Relaxed structures: R-3m CdCN2(11-20) on I41/amd ThSiO4(100)

3 cells of CdCN2(11-20) on 2 of ThSiO4(100), with [2-201] along [001]; the film is strained by +3.9% and −2.7% in the plane and +0.0% along its normal. The learned potential PET-MAD placed the film on the substrate, for up to three pairs of terminations. DFT then relaxed up to 6 Å on each side of the interface, with the rest of the substrate held and the rest of the film rigid, and the same atoms of each slab alone.

The interface (33 C, 33 Cd, 66 N, 96 O, 24 Si and 24 Th atoms), relaxed in r2SCAN+rVV10:
276
Lattice="6.3307 0 0 0 14.249 0 0 0 53.76" pbc="T T F"
O 5.184 3.557 7.143
O 5.887 7.122 7.14
O 5.184 10.681 7.143
O 5.887 14.247 7.14
O 3.647 1.237 8.241
O 1.098 2.316 8.238
O 1.097 4.799 8.235
O 3.648 5.877 8.237
O 3.647 8.361 8.241
O 1.098 9.44 8.238
O 1.097 11.924 8.235
O 3.648 13.002 8.237
Si 0.012 3.557 8.255
Th 3.281 3.557 8.337
Th 1.461 7.118 8.338
Si 4.732 7.12 8.256
Si 0.012 10.681 8.255
Th 3.281 10.682 8.337
Th 1.461 14.242 8.338
Si 4.732 14.244 8.256
O 5.36 3.561 9.611
O 5.721 7.122 9.608
O 5.36 10.685 9.611
O 5.721 14.246 9.608
O 2.652 3.563 10.592
O 2.095 7.12 10.592
O 2.652 10.688 10.592
O 2.095 14.244 10.592
Si 1.593 3.56 11.848
Si 3.154 7.12 11.847
Si 1.593 10.684 11.848
Si 3.154 14.244 11.847
O 4.195 1.256 11.861
O 0.554 2.298 11.862
Th 4.765 3.557 11.864
O 0.553 4.82 11.864
O 4.195 5.859 11.862
Th 6.312 7.122 11.863
O 4.195 8.381 11.861
O 0.554 9.422 11.862
Th 4.765 10.682 11.864
O 0.553 11.945 11.864
O 4.195 12.984 11.862
Th 6.312 14.246 11.863
O 2.121 0 13.113
O 2.627 3.562 13.113
O 2.121 7.125 13.113
O 2.627 10.687 13.113
O 5.792 0 14.154
O 5.287 3.562 14.154
O 5.792 7.125 14.154
O 5.287 10.687 14.154
Th 1.583 0 15.415
Si 4.748 0 15.415
O 3.704 1.261 15.415
O 1.044 2.302 15.415
Si 0 3.562 15.415
Th 3.165 3.562 15.415
O 1.044 4.823 15.415
O 3.704 5.864 15.415
Th 1.583 7.125 15.415
Si 4.748 7.125 15.415
O 3.704 8.385 15.415
O 1.044 9.426 15.415
Si 0 10.687 15.415
Th 3.165 10.687 15.415
O 1.044 11.947 15.415
O 3.704 12.989 15.415
O 5.792 0 16.675
O 5.287 3.562 16.675
O 5.792 7.125 16.675
O 5.287 10.687 16.675
O 2.121 0 17.716
O 2.627 3.562 17.716
O 2.121 7.125 17.716
O 2.627 10.687 17.716
Th 0 0 18.977
Si 3.165 0 18.977
O 4.21 1.261 18.977
O 0.539 2.302 18.977
Si 1.583 3.562 18.977
Th 4.748 3.562 18.977
O 0.539 4.823 18.977
O 4.21 5.864 18.977
Th 0 7.125 18.977
Si 3.165 7.125 18.977
O 4.21 8.385 18.977
O 0.539 9.426 18.977
Si 1.583 10.687 18.977
Th 4.748 10.687 18.977
O 0.539 11.947 18.977
O 4.21 12.989 18.977
O 2.121 0 20.237
O 2.627 3.562 20.237
O 2.121 7.125 20.237
O 2.627 10.687 20.237
O 5.792 0 21.278
O 5.287 3.562 21.278
O 5.792 7.125 21.278
O 5.287 10.687 21.278
Th 1.599 -0.001 22.55
O 1.052 2.293 22.519
Si 0.009 3.554 22.529
Th 3.173 3.562 22.521
O 1.045 4.816 22.525
O 3.7 5.867 22.518
Th 1.571 7.125 22.513
Si 4.733 7.131 22.521
O 3.694 8.392 22.508
Th 3.154 10.685 22.543
O 3.724 1.251 22.575
O 1.028 9.437 22.562
Si 6.307 10.693 22.566
O 1.03 11.951 22.562
O 3.724 12.989 22.577
Si 4.781 14.246 22.577
O 5.84 0.002 23.838
O 5.296 3.549 23.786
O 5.776 7.138 23.778
O 5.251 10.686 23.825
O 2.624 3.578 24.787
O 2.114 7.13 24.764
O 2.17 -0.001 24.89
O 2.583 10.679 24.862
O 4.212 5.895 26.035
Si 3.144 7.135 26.038
Th 6.324 7.131 26.042
O 4.156 8.421 26.033
Si 3.259 0.003 26.116
O 4.314 1.247 26.133
O 0.589 2.287 26.056
Si 1.59 3.581 26.06
Th 4.738 3.587 26.063
O 0.508 4.811 26.067
Si 1.507 10.71 26.099
O 0.469 11.97 26.064
O 4.304 12.997 26.127
Th 0.128 0.012 26.196
O 0.45 9.464 26.154
Th 4.644 10.686 26.166
O 2.064 7.111 27.24
O 2.657 3.629 27.277
O 2.503 10.8 27.377
O 2.288 14.222 27.417
N 5.286 3.084 28.411
N 5.609 7.363 28.376
N 4.972 11.264 28.744
C 5.639 12.294 28.836
N 6.311 13.329 28.828
C 6.329 2.707 28.937
Cd 2.378 12.44 28.874
Cd 3.182 2.492 29.072
C 4.609 7.498 29.064
Cd 1.394 7.685 29.224
N 1.013 2.286 29.475
N 3.633 7.661 29.799
Cd 4.617 9.963 30.65
Cd 0.385 0.493 30.71
N 0.591 9.245 30.689
C 1.493 10.084 30.701
N 2.412 10.895 30.694
N 2.689 13.804 30.686
C 3.542 0.434 30.762
N 4.362 1.35 30.785
N 0.823 6.04 30.784
C 6.112 5.377 30.875
N 5.076 4.757 31.033
Cd 3.016 5.546 30.977
N 2.544 3.736 32.443
N 4.836 11.589 32.427
N 0.695 2.12 32.545
C 1.612 2.933 32.486
Cd 4.806 2.935 32.493
Cd 0.546 7.695 32.535
N 4.69 8.552 32.537
Cd 2.577 12.398 32.526
C 5.734 12.421 32.45
N 0.31 13.256 32.475
C 3.746 7.782 32.67
N 2.798 7.017 32.768
Cd 0.517 0.553 34.279
C 3.682 0.553 34.28
N 4.611 1.357 34.282
N 4.865 4.497 34.277
Cd 2.627 5.303 34.279
C 5.793 5.303 34.28
N 0.391 6.106 34.282
N 0.645 9.247 34.277
C 1.572 10.052 34.28
Cd 4.737 10.052 34.279
N 2.501 10.856 34.282
N 2.755 13.997 34.277
N 0.645 2.122 36.043
C 1.572 2.928 36.046
Cd 4.737 2.928 36.045
N 2.501 3.732 36.048
N 2.755 6.872 36.043
Cd 0.517 7.677 36.045
C 3.682 7.677 36.046
N 4.611 8.481 36.048
N 4.865 11.622 36.043
Cd 2.627 12.427 36.045
C 5.793 12.427 36.046
N 0.391 13.231 36.048
Cd 0.517 0.553 37.811
C 3.682 0.553 37.812
N 4.611 1.357 37.814
N 4.865 4.497 37.809
Cd 2.627 5.303 37.811
C 5.793 5.303 37.812
N 0.391 6.106 37.814
N 0.645 9.247 37.809
C 1.572 10.052 37.812
Cd 4.737 10.052 37.811
N 2.501 10.856 37.814
N 2.755 13.997 37.809
N 0.645 2.122 39.575
C 1.572 2.928 39.578
Cd 4.737 2.928 39.577
N 2.501 3.732 39.58
N 2.755 6.872 39.575
Cd 0.517 7.677 39.577
C 3.682 7.677 39.578
N 4.611 8.481 39.58
N 4.865 11.622 39.575
Cd 2.627 12.427 39.577
C 5.793 12.427 39.578
N 0.391 13.231 39.58
Cd 0.517 0.553 41.343
C 3.682 0.553 41.344
N 4.611 1.357 41.346
N 4.865 4.497 41.341
Cd 2.627 5.303 41.343
C 5.793 5.303 41.344
N 0.391 6.106 41.346
N 0.645 9.247 41.341
C 1.572 10.052 41.344
Cd 4.737 10.052 41.343
N 2.501 10.856 41.346
N 2.755 13.997 41.341
N 0.649 2.125 43.108
C 1.576 2.93 43.109
Cd 4.743 2.93 43.052
N 2.503 3.735 43.122
N 2.76 6.875 43.108
Cd 0.522 7.68 43.052
C 3.687 7.68 43.109
N 4.614 8.484 43.122
N 4.87 11.625 43.108
Cd 2.632 12.43 43.052
C 5.797 12.429 43.109
N 0.393 13.234 43.122
C 3.696 0.561 44.79
N 4.679 1.288 44.791
N 4.824 4.586 44.766
C 5.807 5.311 44.79
N 0.458 6.038 44.791
N 0.603 9.335 44.766
C 1.586 10.061 44.79
N 2.568 10.787 44.791
N 2.713 14.085 44.766
Cd 0.531 0.562 44.996
Cd 2.641 5.312 44.996
Cd 4.751 10.062 44.996
Cd 4.758 2.944 46.386
Cd 0.538 7.694 46.386
Cd 2.648 12.443 46.386
N 0.521 2.346 46.604
C 1.595 2.943 46.626
N 2.669 3.542 46.617
N 2.632 7.096 46.604
C 3.706 7.693 46.626
N 4.78 8.292 46.617
N 4.742 11.845 46.604
C 5.816 12.443 46.626
N 0.559 13.041 46.617

The strained slab of R-3m CdCN2(11-20) alone (33 C, 33 Cd and 66 N atoms), relaxed in r2SCAN+rVV10:
132
Lattice="6.3307 0 0 0 14.249 0 0 0 30.72" pbc="T T F"
N 0.497 2.336 6.595
C 1.572 2.933 6.569
N 2.646 3.529 6.592
N 2.607 7.086 6.595
C 3.682 7.682 6.569
N 4.757 8.278 6.592
N 4.718 11.836 6.595
C 5.792 12.432 6.569
N 0.536 13.028 6.592
Cd 4.737 2.932 6.735
Cd 0.516 7.681 6.735
Cd 2.626 12.431 6.735
Cd 0.514 0.556 8.213
Cd 2.625 5.305 8.213
Cd 4.735 10.055 8.213
C 3.679 0.555 8.372
N 4.634 1.321 8.371
N 4.835 4.54 8.374
C 5.79 5.305 8.372
N 0.414 6.07 8.371
N 0.615 9.289 8.374
C 1.569 10.055 8.372
N 2.524 10.82 8.371
N 2.725 14.039 8.374
N 0.648 2.111 10.059
C 1.566 2.928 10.062
Cd 4.731 2.928 10.114
N 2.484 3.745 10.057
N 2.759 6.861 10.059
Cd 0.511 7.677 10.114
C 3.676 7.678 10.062
N 4.594 8.495 10.057
N 4.869 11.611 10.059
Cd 2.621 12.427 10.114
C 5.787 12.428 10.062
N 0.373 13.244 10.057
Cd 0.509 0.553 11.828
C 3.674 0.553 11.828
N 4.603 1.357 11.831
N 4.857 4.497 11.826
Cd 2.619 5.303 11.828
C 5.785 5.303 11.828
N 0.383 6.107 11.831
N 0.637 9.247 11.826
C 1.564 10.052 11.828
Cd 4.729 10.052 11.828
N 2.493 10.856 11.831
N 2.747 13.997 11.826
N 0.637 2.123 13.592
C 1.564 2.928 13.594
Cd 4.729 2.928 13.594
N 2.493 3.732 13.597
N 2.747 6.872 13.592
Cd 0.509 7.678 13.594
C 3.674 7.678 13.594
N 4.603 8.482 13.597
N 4.857 11.622 13.592
Cd 2.619 12.427 13.594
C 5.785 12.427 13.594
N 0.383 13.231 13.597
Cd 0.509 0.553 15.36
C 3.674 0.553 15.36
N 4.603 1.357 15.363
N 4.857 4.497 15.358
Cd 2.619 5.303 15.36
C 5.785 5.303 15.36
N 0.383 6.107 15.363
N 0.637 9.247 15.358
C 1.564 10.052 15.36
Cd 4.729 10.052 15.36
N 2.493 10.856 15.363
N 2.747 13.997 15.358
N 0.637 2.123 17.124
C 1.564 2.928 17.126
Cd 4.729 2.928 17.126
N 2.493 3.732 17.129
N 2.747 6.872 17.124
Cd 0.509 7.678 17.126
C 3.674 7.678 17.126
N 4.603 8.482 17.129
N 4.857 11.622 17.124
Cd 2.619 12.427 17.126
C 5.785 12.427 17.126
N 0.383 13.231 17.129
Cd 0.509 0.553 18.892
C 3.674 0.553 18.892
N 4.603 1.357 18.895
N 4.857 4.497 18.89
Cd 2.619 5.303 18.892
C 5.785 5.303 18.892
N 0.383 6.107 18.895
N 0.637 9.247 18.89
C 1.564 10.052 18.892
Cd 4.729 10.052 18.892
N 2.493 10.856 18.895
N 2.747 13.997 18.89
Cd 4.734 2.931 20.6
Cd 0.514 7.68 20.6
Cd 2.624 12.43 20.6
N 0.641 2.126 20.657
C 1.568 2.93 20.658
N 2.495 3.735 20.671
N 2.751 6.875 20.657
C 3.679 7.68 20.658
N 4.606 8.484 20.671
N 4.862 11.625 20.657
C 5.789 12.43 20.658
N 0.385 13.234 20.671
C 3.688 0.562 22.339
N 4.671 1.288 22.339
N 4.815 4.586 22.315
C 5.799 5.311 22.339
N 0.45 6.038 22.339
N 0.595 9.336 22.315
C 1.578 10.061 22.339
N 2.56 10.787 22.339
N 2.705 14.085 22.315
Cd 0.523 0.562 22.545
Cd 2.633 5.312 22.545
Cd 4.743 10.062 22.545
Cd 4.75 2.944 23.934
Cd 0.529 7.694 23.934
Cd 2.64 12.444 23.934
N 0.513 2.346 24.153
C 1.587 2.944 24.175
N 2.661 3.542 24.166
N 2.624 7.096 24.153
C 3.697 7.693 24.175
N 4.771 8.292 24.166
N 4.734 11.846 24.153
C 5.808 12.443 24.175
N 0.551 13.042 24.166
